Relaxed crystal structures

Sc4N (C2/c), relaxed in r2SCAN:
{"group": "C2/c", "cell": {"a": 6.4, "b": 12.901, "c": 5.718, "beta": 122.88}, "sites": [["Sc", "8f", 0.2287, 0.0585, 0.2159], ["Sc", "8f", 0.241, 0.1824, 0.7432], ["N", "4e", 0, 0.936, 0.25]]}
